Relaxed point defects in Co4Al13 (C2/m)

Each is one defect in a periodic cell, named by the atoms that it adds and removes. Nearby atoms may have rearranged, and its site needn't be the most stable one. Unless it was free, the lattice is the bulk crystal's, which may come from another functional.

One interstitial H atom (Al39Co12H), relaxed in r2SCAN with the lattice free:
52
Lattice="0.0054 8.132 -0.0051 7.5027 -20.3249 0.0264 11.2424 -20.315 -11.684" pbc="T T T"
Al 14.724 -24.396 -11.404
Al 13.228 -22.108 -11.429
Al 13.217 -18.555 -11.429
Al 12.09 -16.264 -10.739
Co 17.063 -36.589 -10.315
Co 16.746 -32.527 -10.21
Al 15.45 -30.261 -9.7
Al 15.449 -26.66 -9.707
Al 10.718 -18.443 -9.696
Al 10.708 -14.087 -9.686
Al 12.973 -20.329 -9.17
Co 13.077 -26.206 -9.084
Co 13.067 -22.585 -9.1
Al 14.6 -24.394 -8.554
Al 11.583 -16.265 -8.306
Al 9.036 -16.269 -7.87
Al 9.621 -12.198 -7.837
Al 7.018 -9.934 -7.168
Al 7.014 -6.335 -7.17
Al 11.739 -22.066 -7.11
Al 11.723 -18.587 -7.12
Al 13.11 -24.391 -6.112
Co 7.927 -12.205 -6.06
Co 10.78 -16.285 -6.016
Al 9.365 -14.237 -5.863
Al 9.357 -18.298 -5.83
Co 7.931 -16.263 -5.664
Co 10.778 -20.318 -5.632
Al 5.598 -8.127 -5.565
Al 7.003 -13.923 -4.559
Al 7.003 -10.455 -4.569
Al 11.718 -26.192 -4.501
Al 11.695 -22.588 -4.506
Al 9.123 -20.341 -3.846
Al 9.683 -16.234 -3.806
H 8.715 -18.509 -3.733
Al 7.129 -16.251 -3.383
Al 4.132 -8.132 -3.093
Co 5.689 -9.951 -2.592
Co 5.672 -6.32 -2.588
Al 5.866 -12.199 -2.516
Al 8.057 -18.44 -1.999
Al 8.034 -14.103 -1.983
Al 3.309 -2.287 -1.966
Al 3.326 -5.857 -1.937
Co 2 -0.028 -1.451
Co 1.683 4.041 -1.357
Al 6.639 -16.279 -0.947
Al 5.523 -13.983 -0.245
Al 5.511 -10.437 -0.249
Al 4.009 -8.139 -0.234
Al 7.506 -12.207 0.017

One interstitial B atom (Al78BCo24), relaxed in r2SCAN with the lattice free:
103
Lattice="-7.5249 4.0263 -0.0228 3.6902 -8.1251 -11.7121 -7.587 -12.1933 -0.0641" pbc="T T T"
Al -11.401 -16.284 -11.793
Al -9.407 -14.521 -11.534
Al -1.865 -13.95 -11.536
Al -7.895 -12.236 -11.524
Al -1.895 -10.381 -11.538
Al -1.815 -5.822 -11.47
Al -0.355 -8.117 -11.377
Al -2.996 -16.246 -10.803
Al -3.003 -8.09 -10.792
Co -5.549 -16.251 -10.434
Co -5.515 -8.13 -10.411
Co -5.869 -12.206 -10.332
Co 1.704 -8.122 -10.258
Al -7.181 -14.493 -9.828
Al -4.386 -14.066 -9.781
Al 0.354 -10.404 -9.796
Al -4.369 -10.315 -9.799
Al -7.158 -9.948 -9.827
Al -4.411 -18.416 -9.749
Al -4.376 -5.954 -9.676
Al 0.4 -5.849 -9.746
Al -2.128 -12.179 -9.309
Co -9.555 -14.022 -9.201
Co -9.541 -10.405 -9.214
Co -2.001 -9.928 -9.182
Al -2.107 -4.078 -9.195
Co -1.977 -6.335 -9.144
Al -8.006 -12.219 -8.679
Al -0.434 -8.144 -8.583
Al -11.037 -12.203 -8.402
Al -3.487 -8.144 -8.364
Al -6.045 -8.204 -7.964
Al -6.059 -16.296 -7.947
Al -5.472 -12.192 -7.925
Al -5.429 -4.037 -7.861
Al -8.117 -14.481 -7.253
Al -8.081 -9.952 -7.264
Al -8.112 -6.413 -7.262
Al -3.355 -13.902 -7.212
Al -3.357 -10.483 -7.208
Al -0.501 -5.877 -7.188
Al -3.315 -5.801 -7.163
Al -3.355 -2.314 -7.134
Al -9.486 -12.206 -6.238
Co -7.163 -12.203 -6.155
Al -1.966 -8.155 -6.189
Co -7.169 -4.15 -6.153
Co -11.833 -12.231 -6.099
Co -4.297 -8.161 -6.102
Al -5.717 -6.165 -6.049
Al -5.732 -14.24 -5.949
Al -5.727 -10.182 -5.924
Al -5.714 -2.091 -5.752
Co -4.302 -12.206 -5.707
Co -7.15 -8.169 -5.743
Co 0.421 -4.069 -5.687
Al -9.5 -8.187 -5.615
Al -1.931 -4.073 -5.612
Co -4.275 -4.036 -5.573
Al -8.118 -5.9 -4.66
Al -8.069 -13.93 -4.646
Al -10.89 -10.465 -4.616
Al -8.107 -10.489 -4.648
Al -3.373 -9.933 -4.591
Al -3.38 -6.318 -4.573
Al -8.093 -2.424 -4.639
Al -3.261 -1.784 -4.511
Al -5.991 -4.552 -3.962
Al -6.009 -12.208 -3.942
Al -5.385 -8.077 -3.895
Al -5.385 -0.175 -3.832
B -5.112 -2.687 -3.569
Al -7.92 -8.179 -3.454
Al -0.419 -4.064 -3.441
Al -11.037 -8.182 -3.227
Al -3.333 -4.046 -3.098
Co -9.434 -9.926 -2.653
Co -9.45 -6.425 -2.656
Co -1.815 -5.921 -2.65
Al -9.314 -12.183 -2.582
Al -9.224 -4.155 -2.592
Co -1.768 -2.235 -2.575
Al -6.914 -2.157 -2.165
Al -7.042 -10.323 -2.072
Al -11.779 -10.466 -2.028
Al -4.234 -6.347 -2.036
Al -7.059 -6.017 -2.036
Al -11.785 -5.884 -2.041
Al -6.966 2.131 -2.022
Al -4.081 -1.718 -1.912
Co -13.092 -8.155 -1.556
Co -5.474 -4.023 -1.623
Co -5.877 -8.138 -1.399
Co -5.808 -0.01 -1.339
Al -8.397 -8.173 -1.004
Al -8.376 -0.072 -1.016
Al -11.029 -8.137 -0.403
Al -9.568 -10.439 -0.316
Al -9.523 -5.86 -0.328
Al -3.515 -4.04 -0.268
Al -9.556 -2.34 -0.347
Al -1.919 -1.802 -0.233
Al -7.534 -4.063 -0.124

One interstitial C atom (Al78CCo24), relaxed in r2SCAN with the lattice free:
103
Lattice="-7.5541 4.0839 -0.028 3.767 -8.1108 -11.7166 -7.4937 -12.1404 -0.0067" pbc="T T T"
Al -3.745 -20.235 -11.721
Al -3.753 -12.147 -11.731
Al -9.294 -14.417 -11.526
Al -1.785 -13.952 -11.487
Al -1.762 -10.381 -11.478
Al -0.264 -8.076 -11.468
Al -1.822 -5.808 -11.516
Al -7.838 -12.137 -11.417
Al -2.959 -16.254 -10.774
Al -2.916 -8.104 -10.788
Co -5.516 -16.155 -10.528
Co -5.463 -8.099 -10.402
Co -5.751 -12.147 -10.275
Co 1.773 -8.075 -10.238
Al 0.338 -5.769 -9.853
Al -7.073 -14.405 -9.824
Al -7.088 -9.858 -9.785
Al -4.306 -14.088 -9.709
Al 0.47 -10.356 -9.75
Al -4.287 -10.264 -9.73
Al -4.329 -5.952 -9.746
Al -4.394 -18.253 -9.541
Al -2.24 -4.037 -9.299
Co -9.35 -13.945 -9.201
Al -2.035 -12.157 -9.224
Co -9.447 -10.333 -9.18
Co -1.959 -6.297 -9.168
Co -1.898 -9.891 -9.144
Al -7.867 -12.132 -8.591
Al -0.356 -8.054 -8.61
Al -10.755 -12.173 -8.298
Al -3.405 -8.099 -8.342
Al -5.967 -16.166 -7.987
Al -5.338 -12.157 -7.873
Al -5.958 -8.048 -7.92
Al -5.411 -4.176 -7.865
C -12.168 -13.435 -7.634
Al -7.984 -14.39 -7.194
Al -3.241 -13.895 -7.165
Al -3.241 -10.422 -7.169
Al -8 -9.86 -7.217
Al -7.98 -6.256 -7.223
Al -3.27 -5.765 -7.164
Al -0.535 -5.778 -7.203
Al -3.19 -2.496 -7.186
Al -1.856 -8.079 -6.166
Co -11.716 -12.089 -6.067
Al -9.358 -12.147 -6.076
Co -7.03 -12.144 -6.084
Co -4.205 -8.112 -6.06
Co -7.076 -4.016 -6.109
Al -5.646 -2.016 -6.023
Al -5.609 -14.175 -5.883
Al -5.622 -10.117 -5.899
Al -5.641 -6.083 -5.847
Co -4.177 -12.153 -5.662
Co -7.061 -8.09 -5.709
Co 0.433 -4.02 -5.681
Al -9.402 -8.069 -5.645
Co -4.213 -4.094 -5.632
Al -1.89 -4.092 -5.474
Al -7.987 -13.892 -4.585
Al -7.985 -10.391 -4.597
Al -10.8 -10.332 -4.574
Al -3.268 -9.885 -4.559
Al -8.029 -5.732 -4.611
Al -7.994 -2.277 -4.615
Al -3.32 -1.832 -4.556
Al -3.276 -6.334 -4.541
Al -5.882 -12.123 -3.89
Al -5.914 -3.999 -3.895
Al -5.329 -0.031 -3.884
Al -5.324 -8.114 -3.844
Al -7.886 -8.067 -3.446
Al -0.3 -4.055 -3.365
Al -10.901 -8.07 -3.196
Al -3.402 -4.072 -3.108
Al -9.266 -12.139 -2.55
Co -9.363 -9.881 -2.623
Co -9.374 -6.262 -2.641
Co -1.824 -5.853 -2.593
Al -9.257 -4.015 -2.551
Co -1.843 -2.264 -2.591
Al -6.981 -5.903 -2.061
Al -11.731 -10.354 -2.016
Al -6.994 -10.247 -2.024
Al -4.188 -6.345 -1.959
Al -11.75 -5.787 -2.016
Al -7.001 -2.155 -2.029
Al -4.216 -1.772 -1.982
Al -7.037 2.214 -2.036
Co -13.067 -8.063 -1.529
Co -5.514 -4.042 -1.475
Co -5.839 -8.082 -1.366
Co -5.86 0.021 -1.385
Al -8.374 -8.048 -1.029
Al -8.405 0.03 -0.979
Al -11.022 -8.077 -0.409
Al -9.457 -10.326 -0.251
Al -9.521 -5.784 -0.296
Al -3.487 -4.061 -0.273
Al -9.522 -2.27 -0.28
Al -1.998 -1.754 -0.261

One interstitial Cl atom (Al78ClCo24), relaxed in r2SCAN with the lattice free:
103
Lattice="-7.5475 4.1022 -0.0158 3.7904 -8.1333 -11.7244 -7.5096 -12.2369 0.0468" pbc="T T T"
Al -3.735 -4.048 -11.671
Al -1.768 -14.035 -11.471
Al -1.782 -10.396 -11.487
Al -1.676 -5.803 -11.454
Al -9.241 -14.496 -11.437
Al -7.807 -12.2 -11.412
Al -0.282 -8.167 -11.304
Al -2.946 -8.084 -10.802
Al -2.887 -16.324 -10.732
Co -5.448 -8.121 -10.374
Co -5.402 -16.31 -10.345
Co -5.74 -12.21 -10.276
Co 1.803 -8.136 -10.222
Al -7.03 -14.483 -9.734
Al -4.261 -14.116 -9.71
Al 0.482 -10.4 -9.727
Al -4.271 -10.309 -9.732
Al -7.049 -9.934 -9.741
Al -4.274 -5.944 -9.722
Al 0.489 -5.842 -9.736
Al -4.254 -18.478 -9.625
Al -1.966 -12.205 -9.257
Al -2.039 -4.054 -9.214
Co -9.426 -14.024 -9.103
Co -9.432 -10.373 -9.14
Co -1.881 -9.93 -9.145
Co -1.886 -6.323 -9.136
Al -7.904 -12.194 -8.563
Al -0.344 -8.118 -8.537
Al -10.902 -12.188 -8.296
Al -3.37 -8.136 -8.339
Al -5.918 -16.265 -7.853
Al -5.344 -12.237 -7.881
Al -5.94 -8.049 -7.918
Al -5.35 -4.065 -7.849
Al -7.968 -14.473 -7.169
Al -3.196 -10.481 -7.182
Al -8.017 -9.9 -7.194
Al -7.978 -6.294 -7.188
Al -0.453 -5.822 -7.179
Al -3.23 -13.939 -7.149
Al -3.25 -5.809 -7.145
Al -3.235 -2.297 -7.146
Al -9.374 -12.197 -6.104
Co -7.029 -12.171 -6.079
Al -5.61 -10.088 -6.114
Co -4.186 -8.094 -6.065
Al -1.845 -8.127 -6.119
Co -7.058 -4.03 -6.082
Co -11.732 -12.163 -6
Al -5.603 -14.217 -5.909
Al -5.63 -1.999 -5.919
Al -5.624 -6.078 -5.842
Co -4.153 -12.17 -5.68
Co -7.047 -8.096 -5.69
Co -4.195 -4.06 -5.672
Co 0.473 -4.013 -5.66
Al -9.378 -8.093 -5.623
Al -1.873 -4.057 -5.572
Al -8.037 -13.96 -4.578
Al -7.987 -10.439 -4.571
Al -3.287 -9.957 -4.551
Al -7.998 -5.771 -4.583
Al -7.983 -2.279 -4.587
Al -10.741 -10.422 -4.542
Al -3.263 -6.349 -4.532
Al -3.303 -1.824 -4.543
Al -5.652 -11.499 -3.941
Al -5.86 -3.977 -3.881
Al -5.347 -0.181 -3.852
Al -5.326 -8.244 -3.845
Al -7.881 -8.116 -3.392
Al -0.348 -4.051 -3.368
Cl -13.342 -9.53 -3.087
Al -10.731 -8.126 -3.11
Al -3.338 -4.097 -3.076
Co -9.318 -6.281 -2.599
Co -1.816 -5.924 -2.592
Al -9.257 -4.054 -2.582
Co -1.831 -2.251 -2.6
Al -9.091 -12.246 -2.48
Co -9.376 -9.994 -2.537
Al -4.21 -6.377 -1.965
Al -11.743 -5.862 -1.988
Al -6.976 -5.944 -2.018
Al -6.98 -2.183 -2.043
Al -4.185 -1.82 -1.95
Al -11.53 -10.761 -1.851
Al -7.015 -10.268 -1.933
Al -7.258 1.994 -1.572
Co -5.516 -4.085 -1.457
Co -13.052 -8.03 -1.406
Co -5.836 -8.132 -1.319
Co -5.825 -0.058 -1.308
Al -8.533 -0.137 -0.97
Al -8.38 -8.11 -0.945
Al -10.995 -8.183 -0.264
Al -9.542 -5.826 -0.266
Al -9.582 -2.366 -0.272
Al -9.453 -10.447 -0.165
Al -3.57 -4.111 -0.153
Al -2.025 -1.806 -0.22
Al -7.521 -4.082 0

One interstitial F atom (Al78Co24F), relaxed in r2SCAN with the lattice free:
103
Lattice="-7.526 4.0701 -0.0108 3.7484 -8.1408 -11.7447 -7.5182 -12.1959 -0.0191" pbc="T T T"
Al -3.775 -12.208 -11.742
Al -9.311 -14.48 -11.525
Al -1.762 -13.967 -11.484
Al -7.789 -12.207 -11.506
Al -1.799 -10.443 -11.491
Al -0.294 -8.165 -11.543
Al -1.785 -5.849 -11.501
Al -2.895 -16.231 -10.787
Al -2.919 -8.137 -10.794
Co -5.46 -16.259 -10.413
Co 1.71 -8.195 -10.366
Co -5.456 -8.145 -10.408
Co -5.774 -12.203 -10.284
Al -4.251 -18.401 -9.912
Al -7.085 -14.465 -9.793
Al 0.442 -10.406 -9.785
Al -7.076 -9.915 -9.778
Al 0.399 -5.833 -9.823
Al -4.309 -14.089 -9.72
Al -4.296 -10.317 -9.744
Al -4.309 -5.958 -9.749
Co -9.442 -13.999 -9.179
Al -2.024 -12.187 -9.216
Co -9.455 -10.367 -9.158
Co -1.931 -9.935 -9.151
Co -1.955 -6.313 -9.159
Al -2.041 -4.056 -9.219
Al -0.418 -8.105 -8.681
Al -7.919 -12.182 -8.642
Al -10.901 -12.184 -8.357
Al -3.423 -8.131 -8.353
F -4.813 -2.585 -8.151
Al -5.954 -16.182 -7.923
Al -5.391 -12.222 -7.874
Al -5.968 -8.089 -7.91
Al -5.505 -4.338 -7.86
Al -7.971 -14.446 -7.219
Al -3.27 -13.929 -7.167
Al -3.267 -10.461 -7.171
Al -7.995 -9.918 -7.213
Al -7.968 -6.298 -7.212
Al -0.47 -5.873 -7.197
Al -3.285 -5.793 -7.165
Al -3.212 -2.311 -7.108
Al -9.389 -12.186 -6.153
Al -1.88 -8.132 -6.174
Co -11.73 -12.217 -6.078
Co -7.064 -12.19 -6.081
Co -4.219 -8.151 -6.059
Co -7.078 -4.077 -6.066
Al -5.634 -14.238 -5.88
Al -5.639 -10.165 -5.889
Al -5.642 -6.132 -5.802
Co -4.206 -12.198 -5.673
Co -7.068 -8.144 -5.685
Co 0.463 -4.093 -5.696
Al -5.658 -2.052 -5.736
Al -9.403 -8.122 -5.617
Co -4.206 -4.106 -5.594
Al -1.879 -4.088 -5.6
Al -8.015 -13.954 -4.614
Al -10.81 -10.404 -4.571
Al -8.008 -10.449 -4.601
Al -3.288 -9.937 -4.551
Al -8.032 -5.796 -4.581
Al -8.041 -2.358 -4.575
Al -3.283 -6.355 -4.541
Al -3.284 -1.815 -4.536
Al -5.899 -12.197 -3.892
Al -5.323 -8.161 -3.834
Al -5.911 -4.084 -3.849
Al -5.321 -0.001 -3.84
Al -7.883 -8.13 -3.407
Al -0.349 -4.086 -3.405
Al -10.89 -8.136 -3.161
Al -3.366 -4.089 -3.143
Al -9.271 -12.211 -2.565
Co -9.364 -9.951 -2.622
Co -9.369 -6.331 -2.602
Co -1.834 -5.894 -2.58
Co -1.834 -2.272 -2.611
Al -9.256 -4.077 -2.494
Al -11.754 -10.396 -2.016
Al -6.997 -10.316 -2.023
Al -4.213 -6.35 -1.972
Al -6.998 -5.966 -2.002
Al -11.735 -5.866 -1.99
Al -6.989 -2.19 -2.026
Al -4.228 -1.823 -1.984
Al -7.002 2.17 -2.03
Co -13.054 -8.137 -1.495
Co -5.526 -4.083 -1.453
Co -5.837 -8.139 -1.358
Co -5.854 -0.003 -1.377
Al -8.367 -8.165 -0.962
Al -8.376 -0.011 -0.977
Al -9.546 -10.459 -0.306
Al -11.014 -8.129 -0.309
Al -9.495 -5.859 -0.257
Al -3.487 -4.076 -0.279
Al -9.511 -2.291 -0.255
Al -1.997 -1.795 -0.28
Al -0.01 -0.011 -0.009
